Relaxed crystal structures

CoSO4·H2O (C2/c), relaxed in r2SCAN+U+rVV10:
{"group": "C2/c", "cell": {"a": 6.892, "b": 7.63, "c": 7.388, "beta": 116.82}, "sites": [["Co", "4c", 0.25, 0.25, 0], ["H", "8f", 0.0851, 0.0363, 0.7035], ["S", "4e", 0, 0.4053, 0.25], ["O", "4e", 0, 0.8884, 0.25], ["O", "8f", 0.014, 0.2952, 0.0931], ["O", "8f", 0.197, 0.4811, 0.8425]]}

CoO(OH) (R3m), relaxed in PBEsol:
{"group": "R3m", "cell": {"a": 2.847, "c": 12.909}, "sites": [["Co", "3a", 0, 0, 0], ["O", "3a", 0, 0, 0.4068], ["O", "3a", 0, 0, 0.5944], ["H", "3a", 0, 0, 0.4947]]}

Co(OH)3 (R3c), relaxed in r2SCAN+U+rVV10:
{"group": "R3c", "cell": {"a": 4.954, "c": 12.694}, "sites": [["Co", "6a", 0, 0, 0], ["O", "18b", 0.6414, -0.0005, 0.2504], ["H", "18b", 0.6746, 0.8797, 0.3053]]}

Co(OH)3 (Cm), relaxed in r2SCAN+U+rVV10:
{"group": "Cm", "cell": {"a": 4.764, "b": 8.759, "c": 4.572, "beta": 90.57}, "sites": [["Co", "4b", 0, 0.3368, 0], ["O", "2a", 0.639, 0, 0.2338], ["O", "2a", 0.3331, 0, 0.7747], ["O", "4b", 0.1712, 0.18, 0.2246], ["O", "4b", 0.8241, 0.1858, 0.7622], ["H", "2a", 0.8437, 0, 0.2453], ["H", "2a", 0.4231, 0, 0.5824], ["H", "4b", 0.2278, 0.2284, 0.4101], ["H", "4b", 0.9611, 0.1036, 0.7541]]}

Co(OH)3 (Cm), relaxed in r2SCAN+U+rVV10:
{"group": "Cm", "cell": {"a": 4.745, "b": 8.766, "c": 5.054, "beta": 108.54}, "sites": [["Co", "4b", 0, 0.337, 0], ["O", "2a", 0.423, 0, 0.2186], ["O", "2a", 0.6042, 0, 0.7938], ["O", "4b", 0.9065, 0.1759, 0.205], ["O", "4b", 0.0934, 0.1839, 0.7731], ["H", "2a", 0.2117, 0, 0.2019], ["H", "2a", 0.5007, 0, 0.592], ["H", "4b", 0.9525, 0.1988, 0.4047], ["H", "4b", 0.9596, 0.1026, 0.7893]]}

Co(OH)3 (P1), relaxed in r2SCAN+U+rVV10:
{"group": "P1", "cell": {"a": 4.941, "b": 4.798, "c": 5.075, "alpha": 79.93, "beta": 80.02, "gamma": 118.2}, "sites": [["Co", "1a", 0.3333, 0.6667, 0], ["Co", "1a", 0.6796, 0.335, -0.0013], ["O", "1a", 0.2954, 0.9314, 0.2274], ["O", "1a", 0.9371, 0.2616, 0.2079], ["O", "1a", 0.5684, 0.568, 0.2249], ["O", "1a", 0.7202, 0.0712, 0.7761], ["O", "1a", 0.0708, 0.7306, 0.7958], ["O", "1a", 0.4178, 0.4099, 0.801], ["H", "1a", 0.8538, 0.2341, 0.4075], ["H", "1a", 0.1547, 0.7691, 0.594], ["H", "1a", 0.4934, 0.4863, 0.596], ["H", "1a", 0.1435, 0.0004, 0.1996], ["H", "1a", 0.7445, 0.7895, 0.2006], ["H", "1a", 0.9038, 0.0448, 0.7852]]}
